Relaxed structures: P42/mnm GeO2(110) on Immm CsS(011)

5 cells of GeO2(110) on 3 of CsS(011), with [1-10] along [11-1]; the film is strained by +1.4% and −2.2% in the plane and +0.9% along its normal. The learned potential PET-MAD placed the film on the substrate, for up to three pairs of terminations. DFT then relaxed up to 6 Å on each side of the interface, with the rest of the substrate held and the rest of the film rigid, and the same atoms of each slab alone.

The interface (24 Cs, 60 Ge, 120 O and 24 S atoms), relaxed in r2SCAN+rVV10:
228
Lattice="2.5659 5.7597 0 -12.8294 5.7597 0 0 0 53.76" pbc="T T F"
Cs -5.136 2.55 6.607
Cs -0.004 2.55 6.607
Cs -7.702 8.31 6.607
S -10.271 6.061 7.11
S -5.139 6.061 7.11
S -0.007 6.061 7.11
S -2.573 1.634 8.756
S -10.27 7.394 8.756
S -5.139 7.394 8.756
Cs -7.705 5.11 9.258
Cs -2.573 5.11 9.258
Cs -10.271 10.87 9.258
Cs -2.566 1.47 12.253
Cs -10.264 7.229 12.253
Cs -5.132 7.229 12.253
S -7.698 4.945 12.773
S -2.566 4.945 12.773
S -10.264 10.705 12.773
S 0 0.525 14.397
S -7.698 6.285 14.397
S -2.566 6.285 14.397
Cs -5.132 4.001 14.917
Cs 0 4.001 14.917
Cs -7.698 9.761 14.917
Cs 0 0.376 17.908
Cs -7.698 6.135 17.908
Cs -2.566 6.135 17.908
S -5.132 3.851 18.428
S 0 3.851 18.428
S -7.698 9.611 18.428
S -10.264 5.191 20.052
S -5.132 5.191 20.052
S 0 5.191 20.052
Cs -2.566 2.907 20.572
Cs -10.264 8.667 20.572
Cs -5.132 8.667 20.572
Cs -10.309 4.98 23.595
Cs -4.926 5.147 23.558
Cs 0.134 5.004 23.651
S -5.019 8.661 23.996
S -2.434 2.75 24.117
S -10.231 8.364 24.093
S -7.561 4.332 25.515
S -2.41 4.094 25.722
S -10.248 9.579 25.784
Cs -2.526 7.678 26.27
Cs 0 1.542 26.445
Cs -7.389 7.837 26.5
O 1.27 6.155 28.918
O -1.304 7.301 28.935
O -3.86 8.436 28.923
O -6.437 9.596 28.906
O -8.995 10.777 28.909
O -1.771 2.776 30.034
O -4.346 3.921 30.048
O -0.817 4.923 30.048
O -6.911 5.071 30.042
O -3.389 6.062 30.034
O -9.471 6.232 30.035
Ge -0.012 6.727 30.034
O -5.959 7.211 30.009
O -12.039 7.399 30.008
O -8.518 8.37 30.015
Ge -5.148 9.032 30.018
Ge -7.713 10.191 30.018
Ge -10.279 11.326 30.033
Ge -2.583 7.876 30.062
O -11.081 9.537 30.057
Ge -0.013 3.283 30.327
Ge -2.581 4.418 30.311
Ge -5.148 5.566 30.321
Ge -7.715 6.719 30.334
Ge -10.278 7.885 30.316
O 1.273 6.159 31.374
O -1.295 7.302 31.383
O -3.872 8.448 31.378
O -6.431 9.603 31.365
O -8.99 10.764 31.37
O -0.015 3.267 32.13
O -2.579 4.423 32.125
O -5.146 5.581 32.127
O -7.708 6.731 32.132
O -10.278 7.876 32.124
O -2.076 2.096 33.325
O -4.644 3.249 33.321
O -7.209 4.401 33.317
O -9.771 5.551 33.319
O -0.515 5.599 33.319
Ge 1.271 6.153 33.274
O -12.338 6.705 33.32
O -3.083 6.751 33.321
Ge -1.296 7.303 33.28
O -5.65 7.904 33.324
Ge -3.864 8.455 33.278
O -8.215 9.056 33.318
Ge -6.429 9.607 33.267
O -10.781 10.208 33.318
Ge -8.994 10.761 33.271
Ge -1.297 3.848 33.376
Ge -3.861 4.999 33.374
Ge -6.427 6.152 33.381
Ge -8.995 7.304 33.378
Ge -11.559 8.456 33.377
O -0.013 3.272 34.547
O -2.579 4.424 34.547
O -5.145 5.576 34.547
O -7.711 6.728 34.547
O -10.277 7.88 34.547
O 1.269 6.151 35.25
O -1.297 7.303 35.25
O -3.863 8.455 35.25
O -6.429 9.607 35.25
O -8.995 10.759 35.25
O -1.793 2.73 36.47
Ge -0.013 3.271 36.469
O -4.359 3.882 36.47
Ge -2.579 4.423 36.469
O -6.925 5.034 36.47
O -0.8 4.964 36.471
Ge -5.145 5.574 36.469
O -3.366 6.116 36.471
O -9.491 6.186 36.47
Ge -7.711 6.726 36.469
Ge -0.014 6.727 36.469
O -12.057 7.338 36.47
O -5.931 7.268 36.471
Ge -10.277 7.878 36.469
Ge -2.58 7.879 36.469
O -8.497 8.42 36.471
Ge -5.145 9.031 36.469
O -11.063 9.572 36.471
Ge -7.711 10.183 36.469
Ge -10.277 11.335 36.469
O 1.27 6.152 37.687
O -1.296 7.304 37.687
O -3.862 8.456 37.687
O -6.428 9.608 37.687
O -8.994 10.759 37.687
O -0.014 3.271 38.391
O -2.58 4.423 38.391
O -5.146 5.575 38.391
O -7.712 6.727 38.391
O -10.278 7.879 38.391
O -2.083 2.084 39.612
O -4.649 3.236 39.612
Ge -1.297 3.847 39.61
O -7.214 4.388 39.612
Ge -3.862 4.999 39.61
O -9.78 5.54 39.612
O -0.51 5.61 39.611
Ge -6.428 6.151 39.61
Ge 1.27 6.15 39.61
O -12.346 6.692 39.612
O -3.076 6.762 39.611
Ge -8.994 7.303 39.61
Ge -1.296 7.302 39.61
O -5.642 7.914 39.611
Ge -11.56 8.455 39.61
Ge -3.862 8.454 39.61
O -8.208 9.066 39.611
Ge -6.428 9.606 39.61
O -10.774 10.218 39.611
Ge -8.994 10.758 39.61
O -0.013 3.272 40.828
O -2.579 4.424 40.828
O -5.145 5.576 40.828
O -7.711 6.728 40.828
O -10.277 7.88 40.828
O 1.269 6.151 41.532
O -1.297 7.303 41.532
O -3.863 8.455 41.532
O -6.429 9.607 41.532
O -8.995 10.759 41.532
O -1.801 2.717 42.746
O -4.367 3.869 42.746
O -6.932 5.021 42.746
O -9.498 6.173 42.746
Ge -0.014 6.726 42.698
O -12.064 7.325 42.746
Ge -2.58 7.878 42.698
Ge -5.146 9.03 42.698
Ge -7.712 10.182 42.698
Ge -10.278 11.334 42.698
Ge -0.014 3.269 42.806
Ge -2.58 4.421 42.806
O -0.793 4.975 42.751
Ge -5.146 5.573 42.806
O -3.359 6.127 42.751
Ge -7.712 6.725 42.806
O -5.925 7.279 42.751
Ge -10.277 7.877 42.806
O -8.491 8.431 42.751
O -11.057 9.583 42.751
O 1.27 6.153 43.941
O -1.296 7.304 43.941
O -3.862 8.457 43.941
O -6.428 9.608 43.941
O -8.993 10.76 43.941
O -0.016 3.265 44.692
O -2.581 4.417 44.692
O -5.147 5.569 44.692
O -7.713 6.721 44.692
O -10.279 7.873 44.692
Ge 1.269 6.147 45.748
Ge -1.297 7.299 45.748
Ge -3.862 8.451 45.748
Ge -6.428 9.603 45.748
Ge -8.994 10.755 45.748
O -2.107 2.025 46.043
O -4.673 3.177 46.043
Ge -1.298 3.843 46.05
O -7.238 4.329 46.043
Ge -3.864 4.995 46.05
O -9.804 5.481 46.043
O -0.489 5.66 46.031
Ge -6.43 6.147 46.05
O -12.37 6.633 46.043
O -3.054 6.811 46.031
Ge -8.995 7.299 46.05
O -5.62 7.963 46.031
Ge -11.561 8.451 46.05
O -8.186 9.115 46.031
O -10.752 10.267 46.031
O -0.014 3.27 47.144
O -2.58 4.422 47.144
O -5.146 5.574 47.144
O -7.712 6.726 47.144
O -10.278 7.878 47.144

The strained slab of P42/mnm GeO2(110) alone (60 Ge and 120 O atoms), relaxed in r2SCAN+rVV10:
180
Lattice="2.5659 5.7597 0 -12.8294 5.7597 0 0 0 32" pbc="T T F"
O 1.279 6.167 6.896
O -1.286 7.315 6.891
O -3.853 8.468 6.899
O -6.419 9.621 6.897
O -8.987 10.771 6.897
O -1.763 2.795 8.019
O -4.329 3.949 8.02
O -0.813 4.925 8.018
O -6.894 5.1 8.018
O -3.379 6.077 8.019
O -9.459 6.251 8.019
Ge -0.005 6.74 7.981
O -5.945 7.229 8.018
O -12.028 7.403 8.019
Ge -2.567 7.891 7.983
O -8.512 8.38 8.018
Ge -5.137 9.044 7.984
O -11.076 9.532 8.018
Ge -7.703 10.195 7.982
Ge -10.27 11.348 7.983
Ge -0.005 3.285 8.29
Ge -2.571 4.437 8.29
Ge -5.136 5.589 8.291
Ge -7.702 6.741 8.29
Ge -10.269 7.891 8.29
O 1.277 6.168 9.348
O -3.851 8.469 9.346
O -6.42 9.621 9.348
O -8.983 10.775 9.347
O -1.283 7.316 9.351
O -0.005 3.283 10.098
O -2.57 4.436 10.098
O -5.136 5.588 10.098
O -7.701 6.74 10.098
O -10.267 7.891 10.098
Ge 1.277 6.164 11.223
Ge -1.289 7.317 11.224
Ge -3.854 8.468 11.222
Ge -6.421 9.62 11.223
Ge -8.987 10.772 11.223
O -2.068 2.11 11.288
O -4.633 3.263 11.291
Ge -1.287 3.861 11.337
O -7.199 4.414 11.291
Ge -3.853 5.013 11.337
O -9.766 5.566 11.289
O -0.51 5.612 11.288
Ge -6.418 6.165 11.338
O -12.331 6.718 11.289
O -3.075 6.764 11.288
Ge -8.984 7.317 11.337
O -5.641 7.916 11.29
Ge -11.55 8.469 11.337
O -8.208 9.068 11.289
O -10.773 10.22 11.29
O -0.004 3.285 12.508
O -2.57 4.437 12.508
O -5.136 5.589 12.508
O -7.701 6.74 12.508
O -10.267 7.892 12.508
O 1.278 6.164 13.211
O -1.288 7.316 13.211
O -3.853 8.468 13.211
O -6.419 9.62 13.211
O -8.985 10.771 13.211
O -1.784 2.743 14.431
Ge -0.004 3.283 14.43
O -4.35 3.895 14.431
Ge -2.569 4.435 14.43
O -6.916 5.047 14.431
O -0.79 4.977 14.432
Ge -5.135 5.587 14.43
O -3.356 6.129 14.432
O -9.481 6.199 14.431
Ge -7.701 6.739 14.43
Ge -0.004 6.74 14.43
O -5.922 7.281 14.432
O -12.047 7.351 14.431
Ge -10.267 7.891 14.43
Ge -2.57 7.892 14.43
O -8.488 8.433 14.432
Ge -5.136 9.044 14.43
O -11.054 9.585 14.432
Ge -7.702 10.196 14.43
Ge -10.268 11.348 14.43
O 1.279 6.165 15.648
O -1.287 7.316 15.648
O -3.853 8.468 15.648
O -6.418 9.62 15.648
O -8.984 10.772 15.648
O -0.005 3.284 16.352
O -2.571 4.436 16.352
O -5.136 5.588 16.352
O -7.702 6.74 16.352
O -10.268 7.892 16.352
O -2.073 2.097 17.573
O -4.639 3.249 17.573
Ge -1.287 3.86 17.571
O -7.205 4.401 17.573
Ge -3.853 5.012 17.571
O -9.771 5.553 17.573
O -0.501 5.623 17.572
Ge -6.419 6.164 17.571
Ge 1.279 6.163 17.571
O -12.337 6.705 17.573
O -3.067 6.775 17.572
Ge -8.985 7.316 17.571
Ge -1.287 7.315 17.571
O -5.633 7.927 17.572
Ge -11.551 8.468 17.571
Ge -3.852 8.467 17.571
O -8.198 9.079 17.572
Ge -6.418 9.619 17.571
O -10.764 10.231 17.572
Ge -8.984 10.771 17.571
O -0.004 3.285 18.789
O -2.57 4.437 18.789
O -5.136 5.589 18.789
O -7.701 6.74 18.789
O -10.267 7.892 18.789
O 1.278 6.164 19.493
O -1.288 7.316 19.493
O -3.853 8.468 19.493
O -6.419 9.62 19.493
O -8.985 10.771 19.493
O -1.791 2.73 20.707
O -4.357 3.882 20.707
O -6.923 5.034 20.707
O -0.784 4.988 20.712
O -3.35 6.14 20.712
O -9.489 6.186 20.707
Ge -0.005 6.739 20.659
O -12.055 7.338 20.707
O -5.915 7.292 20.712
Ge -2.57 7.891 20.659
O -8.481 8.444 20.712
Ge -5.136 9.043 20.659
O -11.047 9.596 20.712
Ge -7.702 10.195 20.659
Ge -10.268 11.347 20.659
Ge -0.004 3.282 20.767
Ge -2.57 4.434 20.767
Ge -5.136 5.586 20.767
Ge -7.702 6.738 20.767
Ge -10.268 7.89 20.767
O 1.279 6.165 21.902
O -1.286 7.317 21.902
O -3.852 8.469 21.902
O -6.418 9.621 21.902
O -8.984 10.773 21.902
O -0.006 3.278 22.653
O -2.572 4.43 22.653
O -5.138 5.582 22.653
O -7.704 6.734 22.653
O -10.269 7.886 22.653
Ge 1.279 6.16 23.709
Ge -1.287 7.312 23.709
Ge -3.853 8.464 23.709
Ge -6.419 9.616 23.709
Ge -8.985 10.768 23.709
O -2.097 2.038 24.004
O -4.663 3.19 24.004
Ge -1.288 3.856 24.011
O -7.229 4.342 24.004
Ge -3.854 5.008 24.011
O -9.795 5.494 24.004
O -0.479 5.672 23.992
Ge -6.42 6.16 24.011
O -12.361 6.646 24.004
O -3.045 6.824 23.992
Ge -8.986 7.312 24.011
O -5.611 7.976 23.992
Ge -11.552 8.464 24.011
O -8.177 9.128 23.992
O -10.743 10.28 23.992
O -0.005 3.283 25.105
O -2.571 4.435 25.105
O -5.136 5.587 25.105
O -7.702 6.739 25.105
O -10.268 7.891 25.105
